Relaxed structures: P63/mmc TaS2(0001) on P63mc MoN(10-10)

10 cells of TaS2(0001) on 3 of MoN(10-10), with [1-100] along [1-210]; the film is strained by +1.8% and −0.4% in the plane and −0.9% along its normal. The learned potential PET-MAD placed the film on the substrate, for up to three pairs of terminations. DFT then relaxed up to 6 Å on each side of the interface, with the rest of the substrate held and the rest of the film rigid, and the same atoms of each slab alone.

The interface (72 Mo, 72 N, 40 S and 20 Ta atoms), relaxed in r2SCAN+rVV10:
204
Lattice="0 5.7333 0 -16.9112 0 0 0 0 38.4" pbc="T T F"
N -12.651 2.861 6.864
N -7.014 2.861 6.864
N -1.377 2.861 6.864
N -12.689 5.728 6.853
N -7.052 5.728 6.853
N -1.415 5.728 6.853
Mo -11.365 1.385 7.605
Mo -5.728 1.385 7.605
Mo -0.091 1.385 7.605
Mo -14.015 1.468 7.617
Mo -8.378 1.468 7.617
Mo -2.741 1.468 7.617
Mo -14.015 4.26 7.617
Mo -11.367 4.346 7.604
Mo -8.378 4.26 7.617
Mo -5.729 4.346 7.604
Mo -2.741 4.26 7.617
Mo -0.092 4.346 7.604
N -15.521 2.864 8.081
N -9.884 2.864 8.081
N -4.247 2.864 8.081
N -15.475 5.729 8.086
N -9.838 5.729 8.086
N -4.2 5.729 8.086
N -12.676 1.429 9.168
N -7.039 1.429 9.168
N -1.402 1.429 9.168
N -12.668 4.292 9.167
N -7.03 4.292 9.167
N -1.393 4.292 9.167
Mo -16.865 0.001 9.899
Mo -11.228 0.001 9.899
Mo -5.591 0.001 9.899
Mo -14.129 2.87 9.865
Mo -8.492 2.87 9.865
Mo -2.855 2.87 9.865
Mo -14.112 5.723 9.902
Mo -8.475 5.723 9.902
Mo -2.838 5.723 9.902
Mo -16.89 2.856 9.981
Mo -11.253 2.856 9.981
Mo -5.616 2.856 9.981
N -15.462 1.425 10.771
N -9.825 1.425 10.771
N -4.188 1.425 10.771
N -15.473 4.301 10.771
N -9.836 4.301 10.771
N -4.199 4.301 10.771
N -12.8 2.866 11.594
N -7.163 2.866 11.594
N -1.526 2.866 11.594
N -12.625 5.732 11.581
N -6.988 5.732 11.581
N -1.351 5.732 11.581
Mo -16.901 1.549 12.376
Mo -11.264 1.549 12.376
Mo -5.627 1.549 12.376
Mo -16.901 4.184 12.376
Mo -11.264 4.184 12.376
Mo -5.627 4.184 12.376
Mo -14.083 1.318 12.51
Mo -8.446 1.318 12.51
Mo -2.809 1.318 12.51
Mo -14.083 4.416 12.51
Mo -8.446 4.416 12.51
Mo -2.809 4.416 12.51
N -15.633 0 13.271
N -9.996 0 13.271
N -4.359 0 13.271
N -15.455 2.867 13.272
N -9.818 2.867 13.272
N -4.181 2.867 13.272
N -12.637 1.435 14.099
N -7 1.435 14.099
N -1.363 1.435 14.099
N -12.637 4.299 14.099
N -7 4.299 14.099
N -1.363 4.299 14.099
Mo -14.083 0 14.792
Mo -8.446 0 14.792
Mo -2.809 0 14.792
Mo -14.118 2.867 14.926
Mo -11.299 2.867 14.926
Mo -8.481 2.867 14.926
Mo -5.662 2.867 14.926
Mo -2.844 2.867 14.926
Mo -0.025 2.867 14.926
Mo -16.901 0 15.059
Mo -11.264 0 15.059
Mo -5.627 0 15.059
N -15.456 1.439 15.764
N -9.814 1.445 15.766
N -4.191 1.44 15.768
N -15.456 4.292 15.765
N -9.817 4.287 15.761
N -4.193 4.293 15.769
N -12.632 2.863 16.564
N -7.002 2.862 16.581
N -1.36 2.861 16.579
N -12.8 5.73 16.59
N -7.162 5.729 16.595
N -1.524 5.728 16.587
Mo -16.904 1.346 17.397
Mo -11.278 1.33 17.358
Mo -5.641 1.348 17.405
Mo -16.904 4.371 17.405
Mo -11.28 4.398 17.36
Mo -5.644 4.373 17.418
Mo -14.062 1.528 17.484
Mo -8.434 1.522 17.497
Mo -2.791 1.513 17.478
Mo -14.062 4.199 17.48
Mo -8.437 4.2 17.485
Mo -2.79 4.213 17.475
N -9.816 5.729 18.133
N -15.566 2.86 18.172
N -9.952 2.863 18.189
N -4.301 2.863 18.18
N -15.438 5.728 18.161
N -4.169 5.73 18.163
N -12.636 4.269 19.148
N -7.048 1.449 19.229
N -1.375 1.441 19.181
N -12.635 1.466 19.151
N -7.059 4.284 19.23
N -1.388 4.306 19.19
Mo -16.825 0.006 19.747
Mo -8.549 0.006 19.738
Mo -14.122 2.867 19.749
Mo -2.84 2.864 19.739
Mo -11.248 5.732 19.666
Mo -14.158 0.004 19.844
Mo -2.908 0.01 19.79
Mo -16.81 2.888 19.828
Mo -8.557 2.859 19.774
Mo -5.513 2.885 19.841
Mo -5.584 5.727 19.785
Mo -11.198 2.867 20.122
N -15.491 1.431 20.382
N -9.927 1.409 20.399
N -4.226 1.429 20.367
N -15.485 4.304 20.383
N -9.931 4.315 20.405
N -4.201 4.304 20.366
S -1.404 2.883 22.218
S -6.509 5.729 22.344
S -3.009 0.01 22.436
S -13.241 5.73 22.378
S -16.718 0.004 22.451
S -14.781 2.864 22.54
S -11.569 2.858 22.54
S -8.201 2.864 22.476
S -4.979 2.866 22.505
S -9.87 0.002 22.624
Ta -16.605 1.937 23.941
Ta -3.123 1.956 23.91
Ta -6.536 1.864 24.036
Ta -1.418 4.722 23.968
Ta -14.977 4.786 24
Ta -4.777 4.79 23.962
Ta -13.239 1.852 24.084
Ta -9.851 1.881 24.111
Ta -11.544 4.812 24.079
Ta -8.182 4.795 24.051
S -1.421 2.808 25.442
S -16.674 0.01 25.489
S -3.086 0.019 25.458
S -14.959 2.855 25.548
S -4.792 2.852 25.497
S -6.435 5.685 25.522
S -11.567 2.857 25.576
S -8.156 2.87 25.576
S -13.298 5.667 25.557
S -9.854 5.699 25.655
S -14.934 0.897 28.486
S -11.552 0.897 28.486
S -8.17 0.897 28.486
S -4.787 0.897 28.486
S -1.405 0.897 28.486
S -16.625 3.764 28.486
S -13.243 3.764 28.486
S -9.861 3.764 28.486
S -6.479 3.764 28.486
S -3.096 3.764 28.486
Ta -16.627 1.841 30.024
Ta -13.245 1.841 30.024
Ta -9.863 1.841 30.024
Ta -6.481 1.841 30.024
Ta -3.098 1.841 30.024
Ta -14.936 4.708 30.024
Ta -11.554 4.708 30.024
Ta -8.172 4.708 30.024
Ta -4.789 4.708 30.024
Ta -1.407 4.708 30.024
S -14.939 0.892 31.575
S -11.557 0.892 31.575
S -8.175 0.892 31.575
S -4.792 0.892 31.575
S -1.41 0.892 31.575
S -16.63 3.758 31.575
S -13.248 3.758 31.575
S -9.866 3.758 31.575
S -6.483 3.758 31.575
S -3.101 3.758 31.575

The strained slab of P63/mmc TaS2(0001) alone (40 S and 20 Ta atoms), relaxed in r2SCAN+rVV10:
60
Lattice="0 5.7333 0 -16.9112 0 0 0 0 22.4" pbc="T T F"
S -15.015 1.479 6.625
S -11.633 1.479 6.625
S -8.249 1.479 6.625
S -4.867 1.479 6.625
S -1.485 1.479 6.625
S -16.706 4.346 6.625
S -13.324 4.346 6.625
S -9.941 4.345 6.625
S -6.558 4.346 6.625
S -3.176 4.346 6.626
Ta -16.705 0.53 8.176
Ta -13.323 0.53 8.175
Ta -9.941 0.53 8.174
Ta -6.558 0.53 8.175
Ta -3.176 0.531 8.176
Ta -15.015 3.397 8.175
Ta -11.633 3.398 8.174
Ta -8.249 3.397 8.175
Ta -4.867 3.396 8.175
Ta -1.485 3.397 8.176
S -15.014 1.481 9.718
S -11.632 1.481 9.716
S -8.25 1.482 9.716
S -4.867 1.481 9.718
S -1.485 1.481 9.719
S -16.705 4.348 9.718
S -13.323 4.348 9.717
S -9.941 4.348 9.716
S -6.558 4.348 9.717
S -3.176 4.348 9.718
S -16.71 2.456 12.685
S -13.328 2.456 12.685
S -9.946 2.456 12.685
S -6.563 2.456 12.685
S -3.181 2.456 12.685
S -15.019 5.323 12.685
S -11.637 5.323 12.685
S -8.255 5.323 12.685
S -4.872 5.323 12.685
S -1.49 5.323 12.685
Ta -16.712 0.534 14.222
Ta -13.33 0.534 14.222
Ta -9.948 0.534 14.222
Ta -6.565 0.534 14.222
Ta -3.183 0.534 14.222
Ta -15.021 3.4 14.222
Ta -11.639 3.4 14.222
Ta -8.256 3.4 14.222
Ta -4.874 3.4 14.222
Ta -1.492 3.4 14.222
S -16.715 2.451 15.774
S -13.333 2.451 15.774
S -9.95 2.451 15.774
S -6.568 2.451 15.774
S -3.186 2.451 15.774
S -15.024 5.317 15.774
S -11.642 5.317 15.774
S -8.259 5.317 15.774
S -4.877 5.317 15.774
S -1.495 5.317 15.774

The interface (72 Mo, 72 N, 40 S and 20 Ta atoms), relaxed in r2SCAN+rVV10:
204
Lattice="0 5.7333 0 -16.9112 0 0 0 0 38.4" pbc="T T F"
N -12.697 1.425 6.855
N -7.06 1.425 6.855
N -1.423 1.425 6.855
N -12.7 4.296 6.855
N -7.063 4.296 6.855
N -1.426 4.296 6.855
Mo -14.025 2.859 7.641
Mo -11.372 2.867 7.59
Mo -8.387 2.859 7.641
Mo -5.735 2.867 7.59
Mo -2.75 2.859 7.641
Mo -0.098 2.867 7.59
Mo -13.968 5.731 7.557
Mo -11.333 5.729 7.641
Mo -8.331 5.731 7.557
Mo -5.696 5.729 7.641
Mo -2.694 5.731 7.557
Mo -0.059 5.729 7.641
N -15.507 1.426 8.071
N -9.87 1.426 8.071
N -4.233 1.426 8.071
N -15.504 4.297 8.068
N -9.867 4.297 8.068
N -4.23 4.297 8.068
N -12.635 2.859 9.171
N -6.998 2.859 9.171
N -1.361 2.859 9.171
N -12.76 5.726 9.158
N -7.123 5.726 9.158
N -1.486 5.726 9.158
Mo -16.884 1.347 9.893
Mo -11.247 1.347 9.893
Mo -5.61 1.347 9.893
Mo -16.884 4.372 9.892
Mo -11.247 4.372 9.892
Mo -5.61 4.372 9.892
Mo -14.126 1.515 9.952
Mo -8.489 1.515 9.952
Mo -2.852 1.515 9.952
Mo -14.125 4.21 9.954
Mo -8.488 4.21 9.954
Mo -2.85 4.21 9.954
N -15.61 2.862 10.764
N -9.973 2.862 10.764
N -4.336 2.862 10.764
N -15.462 5.728 10.765
N -9.825 5.728 10.765
N -4.188 5.728 10.765
N -12.653 1.433 11.581
N -7.016 1.433 11.581
N -1.379 1.433 11.581
N -12.655 4.3 11.581
N -7.018 4.3 11.581
N -1.381 4.3 11.581
Mo -14.083 2.867 12.303
Mo -8.446 2.867 12.303
Mo -2.809 2.867 12.303
Mo -14.118 0 12.437
Mo -11.299 0 12.437
Mo -8.481 0 12.437
Mo -5.662 0 12.437
Mo -2.844 0 12.437
Mo -0.025 0 12.437
Mo -16.901 2.867 12.57
Mo -11.264 2.867 12.57
Mo -5.627 2.867 12.57
N -15.455 1.432 13.264
N -9.818 1.432 13.264
N -4.181 1.432 13.264
N -15.455 4.301 13.264
N -9.818 4.301 13.264
N -4.181 4.301 13.264
N -12.637 0 14.09
N -7 0 14.09
N -1.363 0 14.09
N -12.814 2.867 14.092
N -7.177 2.867 14.092
N -1.54 2.867 14.092
Mo -16.901 1.549 14.853
Mo -11.264 1.549 14.853
Mo -5.627 1.549 14.853
Mo -16.901 4.184 14.853
Mo -11.264 4.184 14.853
Mo -5.627 4.184 14.853
Mo -14.083 1.318 14.986
Mo -8.446 1.318 14.986
Mo -2.809 1.318 14.986
Mo -14.083 4.416 14.986
Mo -8.446 4.416 14.986
Mo -2.809 4.416 14.986
N -15.623 0 15.755
N -9.99 0.007 15.756
N -4.356 0.003 15.755
N -15.451 2.866 15.772
N -9.822 2.864 15.768
N -4.18 2.868 15.767
N -12.675 1.448 16.575
N -7.033 1.443 16.57
N -1.395 1.439 16.572
N -12.625 4.297 16.579
N -6.989 4.292 16.579
N -1.351 4.289 16.575
Mo -14.084 5.697 17.349
Mo -8.446 5.699 17.338
Mo -2.812 5.696 17.344
Mo -11.306 2.831 17.442
Mo -5.67 2.823 17.444
Mo -0.03 2.828 17.442
Mo -14.094 2.907 17.45
Mo -8.46 2.902 17.41
Mo -2.825 2.886 17.433
Mo -5.658 0.027 17.505
Mo -0.018 0.036 17.501
Mo -11.296 0.052 17.505
N -9.881 4.31 18.138
N -15.461 1.435 18.161
N -9.827 1.44 18.179
N -4.201 1.425 18.159
N -15.527 4.306 18.163
N -4.24 4.297 18.156
N -12.752 0.019 19.192
N -7.117 0.015 19.186
N -1.483 0.011 19.155
N -12.627 2.881 19.221
N -6.999 2.853 19.183
N -1.364 2.883 19.194
Mo -16.874 1.377 19.735
Mo -5.566 1.375 19.735
Mo -8.513 4.208 19.692
Mo -11.208 4.392 19.699
Mo -11.197 1.383 19.782
Mo -14.192 1.546 19.777
Mo -2.884 1.536 19.775
Mo -14.163 4.231 19.838
Mo -2.905 4.248 19.794
Mo -16.837 4.385 19.762
Mo -5.578 4.371 19.769
Mo -8.536 1.524 19.924
N -15.435 0.012 20.376
N -4.159 0 20.368
N -15.589 2.881 20.368
N -9.919 2.887 20.387
N -4.28 2.868 20.363
N -9.77 5.727 20.368
S -1.45 1.456 22.229
S -6.541 4.318 22.33
S -16.752 4.328 22.448
S -13.295 4.289 22.366
S -3.041 4.298 22.446
S -14.832 1.447 22.525
S -11.604 1.42 22.457
S -4.992 1.435 22.502
S -8.216 1.456 22.476
S -9.939 4.306 22.597
Ta -16.651 0.531 23.941
Ta -3.172 0.511 23.92
Ta -13.264 0.444 24.043
Ta -6.559 0.436 24.031
Ta -1.439 3.297 23.975
Ta -15.014 3.354 23.997
Ta -11.605 3.36 24.039
Ta -8.241 3.393 24.03
Ta -4.815 3.365 23.963
Ta -9.914 0.464 24.068
S -1.468 1.381 25.447
S -14.986 1.423 25.536
S -8.212 1.448 25.537
S -4.836 1.432 25.504
S -16.702 4.329 25.485
S -13.332 4.259 25.528
S -6.491 4.255 25.513
S -3.123 4.315 25.468
S -11.609 1.432 25.554
S -9.921 4.28 25.619
S -16.681 2.347 28.472
S -13.299 2.347 28.472
S -9.916 2.347 28.472
S -6.534 2.347 28.472
S -3.152 2.347 28.472
S -14.99 5.214 28.472
S -11.607 5.214 28.472
S -8.225 5.214 28.472
S -4.843 5.214 28.472
S -1.461 5.214 28.472
Ta -16.683 0.425 30.009
Ta -13.3 0.425 30.009
Ta -9.918 0.425 30.009
Ta -6.536 0.425 30.009
Ta -3.154 0.425 30.009
Ta -14.992 3.292 30.009
Ta -11.609 3.292 30.009
Ta -8.227 3.292 30.009
Ta -4.845 3.292 30.009
Ta -1.463 3.292 30.009
S -16.686 2.342 31.561
S -13.303 2.342 31.561
S -9.921 2.342 31.561
S -6.539 2.342 31.561
S -3.156 2.342 31.561
S -14.994 5.209 31.561
S -11.612 5.209 31.561
S -8.23 5.209 31.561
S -4.848 5.209 31.561
S -1.465 5.209 31.561
